Relaxed structures from a DFT study of these cases:
- Ge2H6 adsorbed on methylated amorphous SiO2 (a model of SiOCH), with 2.8 Si-CH3 and 1.4 OH per nm²
- the reaction O-H* + Ge2H6 → O-GeH2(GeH3)* + H2 on methylated amorphous SiO2 (a model of SiOCH), with 2.8 Si-CH3 and 1.4 OH per nm²
- the reaction O-H* + Ge2H6 → O-GeH3* + GeH4 on methylated amorphous SiO2 (a model of SiOCH), with 2.8 Si-CH3 and 1.4 OH per nm²

They can include metastable forms and reference structures, such as a clean host or a free molecule. Learned potentials proposed many of the starting structures, and made any amorphous part.

A slab (C4GeH22O56Si29), relaxed in r2SCAN+rVV10 with the first 34 atoms held:
112
Lattice="12.0481 0 0 -0.1842 12.0409 0 0 0 30" pbc="T T F"
H 6.495 8.504 6
H 1.397 2.37 6.221
H 5.891 4.253 6.189
H 11.44 11.547 6.236
O 0.269 11.59 6.618
O 0.771 2.226 6.933
O 8.161 3.645 7.092
H 10.634 4.226 7.212
Si 6.606 3.958 7.436
Si 6.571 8.685 7.449
Si 0.771 0.764 7.654
O 7.192 10.182 7.744
H 2.94 4.14 7.884
Si 9.444 3.98 8.027
O 5.941 2.668 8.148
O 7.549 7.546 8.092
O 5.076 8.57 8.086
O 2.237 0.405 8.21
O 6.488 5.182 8.481
O 9.145 0.083 8.704
O 11.695 0.874 8.784
O 9.067 5.368 8.81
O 3.884 10.753 8.875
O 9.703 2.679 8.951
Si 7.654 6.183 8.968
Si 7.948 10.878 9
Si 3.326 0.06 9.346
Si 10.2 1.178 9.301
Si 4.285 9.267 9.312
O 8.806 9.659 9.647
O 2.968 8.441 9.835
O 6.863 11.426 10.101
O 5.329 9.28 10.562
O 2.308 11.819 10.685
Si 3.012 4.297 9.33
O 3.006 5.892 9.468
O 4.472 1.164 9.662
Si 5.365 2.516 9.668
O 4.381 3.746 9.989
O 1.8 3.593 10.148
O 7.307 6.464 10.516
Si 2.848 7.023 10.579
O 6.536 2.634 10.804
O 10.322 1.086 10.904
Si 9.2 9.485 11.215
O 1.405 6.792 11.288
O 11.727 3.255 11.539
O 10.675 10.032 11.495
O 4.135 7.03 11.58
Si 1.298 3.31 11.664
O 9.018 7.972 11.72
Si 7.09 11.472 11.714
Si 10.464 2.332 11.928
O 9.04 3.158 11.868
Si 4.97 8.398 11.916
Si 7.576 2.419 12.032
Si 7.676 7.091 11.951
Si 2.003 0.291 12.133
O 7.928 0.854 12.056
O 8.174 10.357 12.099
O 1.969 1.926 12.215
O 0.31 11.836 12.333
O 6.409 7.963 12.517
O 1.683 4.571 12.64
Si 1.153 6.117 12.749
O 5.859 11.273 12.743
Si 11.434 10.611 12.797
O 3.98 9.247 12.864
O 8.005 5.963 13.033
O 0.28 9.362 13.298
O 2.726 11.607 13.264
O 10.756 1.821 13.418
O 11.694 6.125 13.354
O 7.061 2.769 13.53
H 9.221 3.889 13.745
O 1.929 7.162 13.74
O 10.418 11.245 13.912
Si 3.356 10.273 13.955
Si 1.138 8.469 14.347
Si 5.957 11.259 14.408
Si 10.31 0.714 14.512
O 9.166 4.278 14.628
Si 8.501 5.771 14.575
H 7.054 9.129 14.713
H 8.271 10.397 14.721
O 8.749 1.003 14.803
O 6.202 0.742 14.924
Si 7.364 1.871 14.898
Si 11.3 6.475 14.936
O 2.28 9.476 14.881
O 4.527 10.715 14.949
O 9.71 6.806 14.96
C 7.268 10.144 15.052
H 6.228 5.467 15.426
O 0.062 7.849 15.384
H 11.453 4.153 15.738
C 7.098 6.054 15.723
H 6.817 7.109 15.693
O 11.156 0.931 15.853
H 0.881 5.077 16.084
C 11.838 5.121 16.058
H 7.239 10.154 16.144
H 0.878 11.176 16.129
C 7.239 2.772 16.489
H 6.331 3.373 16.538
H 8.1 3.402 16.689
H 7.351 5.808 16.755
Ge 11.864 11.888 16.95
H 11.494 5.31 17.078
H 7.17 2.012 17.272
H 10.862 10.916 17.559
H 0.598 0.778 17.991

A slab (C4GeH22O56Si29), relaxed in r2SCAN+rVV10 with the first 34 atoms held:
112
Lattice="12.0481 0 0 -0.1842 12.0409 0 0 0 30" pbc="T T F"
H 6.495 8.504 6
H 1.397 2.37 6.221
H 5.891 4.253 6.189
H 11.44 11.547 6.236
O 0.269 11.59 6.618
O 0.771 2.226 6.933
O 8.161 3.645 7.092
H 10.634 4.226 7.212
Si 6.606 3.958 7.436
Si 6.571 8.685 7.449
Si 0.771 0.764 7.654
O 7.192 10.182 7.744
H 2.94 4.14 7.884
Si 9.444 3.98 8.027
O 5.941 2.668 8.148
O 7.549 7.546 8.092
O 5.076 8.57 8.086
O 2.237 0.405 8.21
O 6.488 5.182 8.481
O 9.145 0.083 8.704
O 11.695 0.874 8.784
O 9.067 5.368 8.81
O 3.884 10.753 8.875
O 9.703 2.679 8.951
Si 7.654 6.183 8.968
Si 7.948 10.878 9
Si 3.326 0.06 9.346
Si 10.2 1.178 9.301
Si 4.285 9.267 9.312
O 8.806 9.659 9.647
O 2.968 8.441 9.835
O 6.863 11.426 10.101
O 5.329 9.28 10.562
O 2.308 11.819 10.685
Si 3.015 4.299 9.33
O 3.016 5.894 9.466
O 4.473 1.163 9.662
Si 5.366 2.515 9.67
O 4.382 3.744 9.99
O 1.799 3.602 10.148
O 7.307 6.465 10.516
Si 2.851 7.023 10.579
O 6.535 2.629 10.809
O 10.326 1.087 10.903
Si 9.202 9.485 11.214
O 1.408 6.788 11.286
O 11.728 3.258 11.542
O 10.677 10.036 11.486
O 4.135 7.033 11.584
Si 1.298 3.316 11.664
O 9.021 7.97 11.72
Si 7.091 11.469 11.715
Si 10.466 2.332 11.928
O 9.04 3.157 11.868
Si 4.97 8.401 11.918
Si 7.578 2.414 12.036
Si 7.676 7.094 11.952
Si 2.007 0.294 12.132
O 7.934 0.849 12.057
O 8.173 10.352 12.098
O 1.971 1.929 12.208
O 0.316 11.836 12.345
O 6.41 7.966 12.517
O 1.687 4.572 12.644
O 5.861 11.274 12.745
Si 1.157 6.12 12.75
Si 11.43 10.61 12.795
O 3.979 9.25 12.868
O 8.002 5.966 13.035
O 0.269 9.357 13.295
O 2.736 11.618 13.263
O 10.757 1.818 13.417
O 11.697 6.124 13.355
O 7.072 2.759 13.538
H 9.205 3.888 13.737
O 1.93 7.171 13.736
O 10.407 11.247 13.896
Si 3.354 10.278 13.957
Si 1.133 8.475 14.348
Si 5.959 11.256 14.412
Si 10.314 0.708 14.515
O 9.168 4.277 14.621
Si 8.502 5.771 14.575
H 7.042 9.121 14.722
H 8.269 10.38 14.715
O 8.759 0.995 14.827
O 6.208 0.738 14.932
Si 7.373 1.864 14.908
Si 11.302 6.474 14.936
O 2.267 9.492 14.879
O 9.713 6.803 14.96
O 4.525 10.719 14.951
H 1.447 1.948 15.065
C 7.266 10.136 15.053
H 6.227 5.48 15.434
O 0.066 7.842 15.386
C 7.105 6.054 15.732
H 6.836 7.113 15.717
H 11.393 4.162 15.754
O 11.16 0.908 15.86
H 0.876 5.023 16.032
C 11.835 5.112 16.053
H 7.246 10.154 16.145
Ge 0.856 1.101 16.186
H 1.276 11.746 16.231
C 7.246 2.772 16.495
H 6.347 3.385 16.537
H 8.115 3.393 16.695
H 7.362 5.794 16.758
H 11.543 5.322 17.084
H 7.167 2.017 17.281
H 0.917 1.805 17.53

A slab (C4H20O56Si29), relaxed in r2SCAN+rVV10 with the first 34 atoms held:
109
Lattice="12.0481 0 0 -0.1842 12.0409 0 0 0 30" pbc="T T F"
H 6.495 8.504 6
H 1.397 2.37 6.221
H 5.891 4.253 6.189
H 11.44 11.547 6.235
O 0.269 11.591 6.618
O 0.771 2.226 6.933
O 8.161 3.645 7.092
H 10.633 4.226 7.212
Si 6.606 3.958 7.436
Si 6.571 8.685 7.449
Si 0.771 0.764 7.654
O 7.192 10.182 7.744
H 2.94 4.14 7.884
Si 9.444 3.98 8.027
O 5.941 2.668 8.148
O 7.549 7.546 8.092
O 5.076 8.57 8.086
O 2.237 0.405 8.21
O 6.488 5.182 8.481
O 9.145 0.083 8.704
O 11.695 0.874 8.784
O 9.067 5.368 8.81
O 3.884 10.753 8.875
O 9.703 2.679 8.951
Si 7.654 6.183 8.968
Si 7.948 10.878 9.001
Si 3.326 0.06 9.346
Si 10.2 1.178 9.301
Si 4.285 9.267 9.312
O 8.806 9.659 9.647
O 2.968 8.441 9.835
O 6.863 11.426 10.101
O 5.329 9.28 10.562
O 2.308 11.819 10.685
Si 3.016 4.298 9.331
O 3.012 5.892 9.469
O 4.473 1.164 9.661
Si 5.366 2.514 9.669
O 4.384 3.745 9.99
O 1.803 3.598 10.151
O 7.304 6.463 10.516
Si 2.85 7.024 10.58
O 6.536 2.623 10.808
O 10.324 1.088 10.904
Si 9.203 9.48 11.212
O 1.408 6.793 11.29
O 11.727 3.262 11.541
O 10.681 10.026 11.479
O 4.135 7.032 11.583
Si 1.299 3.315 11.666
O 9.018 7.967 11.719
Si 7.093 11.466 11.714
Si 10.465 2.336 11.925
O 9.038 3.157 11.865
Si 4.968 8.402 11.919
Si 7.578 2.412 12.035
Si 7.673 7.09 11.95
Si 2.005 0.293 12.134
O 7.933 0.846 12.071
O 8.177 10.351 12.096
O 1.964 1.928 12.214
O 0.315 11.831 12.335
O 6.408 7.963 12.517
O 1.684 4.575 12.644
O 5.862 11.264 12.74
Si 1.157 6.123 12.752
Si 11.432 10.605 12.786
O 3.975 9.247 12.869
O 8.002 5.959 13.032
O 0.265 9.353 13.297
O 2.739 11.615 13.259
O 10.753 1.824 13.417
O 11.695 6.126 13.354
O 7.073 2.764 13.537
O 1.927 7.172 13.742
H 9.211 3.884 13.767
O 10.39 11.242 13.873
Si 3.353 10.279 13.959
Si 1.132 8.479 14.354
Si 5.965 11.241 14.405
Si 10.318 0.693 14.493
O 9.16 4.284 14.645
Si 8.495 5.779 14.575
H 7.095 9.121 14.656
H 8.283 10.409 14.756
O 6.231 0.723 14.922
O 8.785 1.041 14.862
Si 7.37 1.871 14.907
Si 11.296 6.483 14.931
O 2.264 9.497 14.882
O 4.532 10.712 14.948
O 9.706 6.814 14.951
C 7.275 10.125 15.043
H 6.22 5.486 15.425
O 0.061 7.845 15.388
H 11.512 4.15 15.637
C 7.091 6.072 15.72
H 6.814 7.128 15.68
O 11.264 0.757 15.805
C 11.814 5.113 16.047
H 7.212 10.09 16.133
H 0.851 5.123 16.173
H 11.206 1.533 16.364
C 7.192 2.784 16.488
H 6.272 3.368 16.504
H 8.032 3.438 16.702
H 7.34 5.835 16.755
H 11.364 5.228 17.036
H 7.115 2.034 17.279

A slab (C4Ge2H24O56Si29), relaxed in r2SCAN+rVV10 with the first 34 atoms held:
115
Lattice="12.0481 0 0 -0.1842 12.0409 0 0 0 30" pbc="T T F"
H 6.495 8.504 6
H 1.397 2.37 6.221
H 5.891 4.253 6.189
H 11.44 11.547 6.235
O 0.269 11.591 6.618
O 0.771 2.226 6.933
O 8.161 3.645 7.092
H 10.633 4.226 7.212
Si 6.606 3.958 7.436
Si 6.571 8.685 7.449
Si 0.771 0.764 7.654
O 7.192 10.182 7.744
H 2.94 4.14 7.884
Si 9.444 3.98 8.027
O 5.941 2.668 8.148
O 7.549 7.546 8.092
O 5.076 8.57 8.086
O 2.237 0.405 8.21
O 6.488 5.182 8.481
O 9.145 0.083 8.704
O 11.695 0.874 8.784
O 9.067 5.368 8.81
O 3.884 10.753 8.875
O 9.703 2.679 8.951
Si 7.654 6.183 8.968
Si 7.948 10.878 9.001
Si 3.326 0.06 9.346
Si 10.2 1.178 9.301
Si 4.285 9.267 9.312
O 8.806 9.659 9.647
O 2.968 8.441 9.835
O 6.863 11.426 10.101
O 5.329 9.28 10.562
O 2.308 11.819 10.685
Si 3.013 4.299 9.329
O 3.015 5.894 9.463
O 4.472 1.163 9.662
Si 5.364 2.516 9.667
O 4.379 3.744 9.99
O 1.796 3.602 10.145
O 7.307 6.465 10.516
Si 2.849 7.022 10.577
O 6.537 2.635 10.799
O 10.32 1.086 10.904
Si 9.198 9.488 11.217
O 1.404 6.787 11.28
O 11.724 3.255 11.537
O 10.672 10.039 11.502
O 4.134 7.03 11.58
Si 1.294 3.314 11.659
O 9.017 7.973 11.721
Si 7.087 11.473 11.714
Si 10.462 2.331 11.931
O 9.037 3.157 11.873
Si 4.969 8.398 11.915
Si 7.571 2.421 12.032
Si 7.676 7.092 11.952
Si 2.002 0.292 12.131
O 7.922 0.855 12.058
O 8.169 10.357 12.099
O 1.969 1.928 12.203
O 0.31 11.84 12.341
O 6.408 7.963 12.518
O 1.68 4.571 12.64
Si 1.15 6.118 12.743
O 5.855 11.272 12.74
Si 11.425 10.62 12.807
O 3.976 9.251 12.858
O 8.006 5.964 13.033
O 11.689 6.127 13.344
O 0.268 9.369 13.311
O 2.723 11.613 13.271
O 10.759 1.825 13.422
O 7.045 2.777 13.524
H 9.214 3.883 13.748
O 1.924 7.167 13.73
O 10.41 11.264 13.914
Si 3.354 10.271 13.954
Si 1.132 8.47 14.349
Si 5.955 11.261 14.405
Si 10.297 0.727 14.524
O 9.153 4.27 14.632
Si 8.497 5.768 14.576
H 7.06 9.137 14.715
H 8.272 10.411 14.724
O 8.736 1.026 14.799
O 6.19 0.747 14.915
Si 7.347 1.882 14.894
H 2.22 2.361 14.886
Si 11.301 6.466 14.93
O 2.28 9.473 14.88
O 4.526 10.714 14.947
O 9.712 6.796 14.963
C 7.269 10.154 15.052
H 6.223 5.47 15.426
O 0.064 7.835 15.385
H 11.454 4.136 15.707
C 7.092 6.058 15.721
H 6.812 7.113 15.683
O 11.094 0.942 15.892
H 0.895 5.051 16.031
C 11.851 5.098 16.031
H 7.239 10.166 16.145
H 0.504 10.907 16.073
Ge 2.327 1.78 16.287
H 3.657 1.061 16.456
C 7.197 2.78 16.485
H 6.272 3.354 16.532
Ge 0.503 0.256 16.673
H 8.039 3.434 16.689
H 7.343 5.82 16.755
H 11.532 5.276 17.061
H 7.149 2.018 17.267
H 2.233 2.913 17.305
H 0.114 0.142 18.145

A slab (C4Ge2H26O56Si29), relaxed in r2SCAN+rVV10 with the first 34 atoms held:
117
Lattice="12.0481 0 0 -0.1842 12.0409 0 0 0 30" pbc="T T F"
H 6.495 8.504 6
H 1.397 2.37 6.221
H 5.891 4.253 6.189
H 11.44 11.547 6.236
O 0.269 11.59 6.618
O 0.771 2.226 6.933
O 8.161 3.645 7.092
H 10.634 4.226 7.212
Si 6.606 3.958 7.436
Si 6.571 8.685 7.449
Si 0.771 0.764 7.654
O 7.192 10.182 7.744
H 2.94 4.14 7.884
Si 9.444 3.98 8.027
O 5.941 2.668 8.148
O 7.549 7.546 8.092
O 5.076 8.57 8.086
O 2.237 0.405 8.21
O 6.488 5.182 8.481
O 9.145 0.083 8.704
O 11.695 0.874 8.784
O 9.067 5.368 8.81
O 3.884 10.753 8.875
O 9.703 2.679 8.951
Si 7.654 6.183 8.968
Si 7.948 10.878 9
Si 3.326 0.06 9.346
Si 10.2 1.178 9.301
Si 4.285 9.267 9.312
O 8.806 9.659 9.647
O 2.968 8.441 9.835
O 6.863 11.426 10.101
O 5.329 9.28 10.562
O 2.308 11.819 10.685
Si 3.011 4.297 9.331
O 2.997 5.89 9.482
O 4.473 1.164 9.663
Si 5.367 2.516 9.671
O 4.381 3.745 9.991
O 1.794 3.588 10.137
O 7.301 6.466 10.514
Si 2.84 7.028 10.588
O 6.535 2.628 10.813
O 10.326 1.087 10.903
Si 9.197 9.479 11.213
O 1.399 6.809 11.302
O 11.723 3.264 11.545
O 10.676 10.025 11.48
O 4.128 7.037 11.589
Si 1.295 3.317 11.656
O 9.013 7.966 11.721
Si 7.092 11.469 11.715
Si 10.469 2.328 11.933
O 9.043 3.153 11.879
Si 4.964 8.404 11.919
Si 7.578 2.413 12.042
Si 7.667 7.09 11.951
Si 2.001 0.297 12.127
O 7.936 0.847 12.062
O 8.175 10.352 12.098
O 1.961 1.929 12.202
O 0.311 11.834 12.325
O 6.404 7.967 12.518
O 1.696 4.581 12.622
O 5.863 11.273 12.745
Si 1.157 6.122 12.761
Si 11.439 10.6 12.779
O 3.974 9.26 12.866
O 7.988 5.956 13.03
O 0.292 9.354 13.269
O 2.725 11.628 13.268
O 10.773 1.805 13.417
O 11.703 6.109 13.38
O 7.07 2.754 13.543
H 9.237 3.901 13.748
O 1.932 7.166 13.754
O 10.426 11.232 13.897
Si 3.349 10.287 13.956
H 4.003 2.462 14.347
Si 1.135 8.478 14.345
Si 5.966 11.246 14.411
Si 10.33 0.693 14.51
O 9.163 4.285 14.632
Si 8.49 5.775 14.571
H 7.061 9.107 14.686
H 8.272 10.379 14.741
O 8.791 1.024 14.844
O 6.243 0.721 14.942
Si 7.388 1.868 14.916
Si 11.284 6.494 14.948
O 9.693 6.826 14.933
O 2.263 9.502 14.881
O 4.523 10.731 14.947
H 1.652 3.008 14.958
C 7.264 10.115 15.048
H 6.228 5.446 15.442
O 0.045 7.873 15.374
Ge 3.053 2.752 15.498
C 7.091 6.049 15.726
H 6.794 7.099 15.69
H 11.442 4.193 15.822
O 11.169 0.875 15.88
H 11.978 0.374 16.007
C 11.783 5.18 16.132
H 7.218 10.106 16.14
H 3.522 4.019 16.216
H 0.823 5.166 16.227
C 7.231 2.775 16.501
H 6.32 3.374 16.531
H 1.891 11.846 16.452
H 8.085 3.41 16.714
H 7.356 5.816 16.758
Ge 2.9 0.943 17.066
H 11.371 5.392 17.122
H 7.152 2.018 17.285
H 4.248 0.379 17.488
H 2.148 1.419 18.308
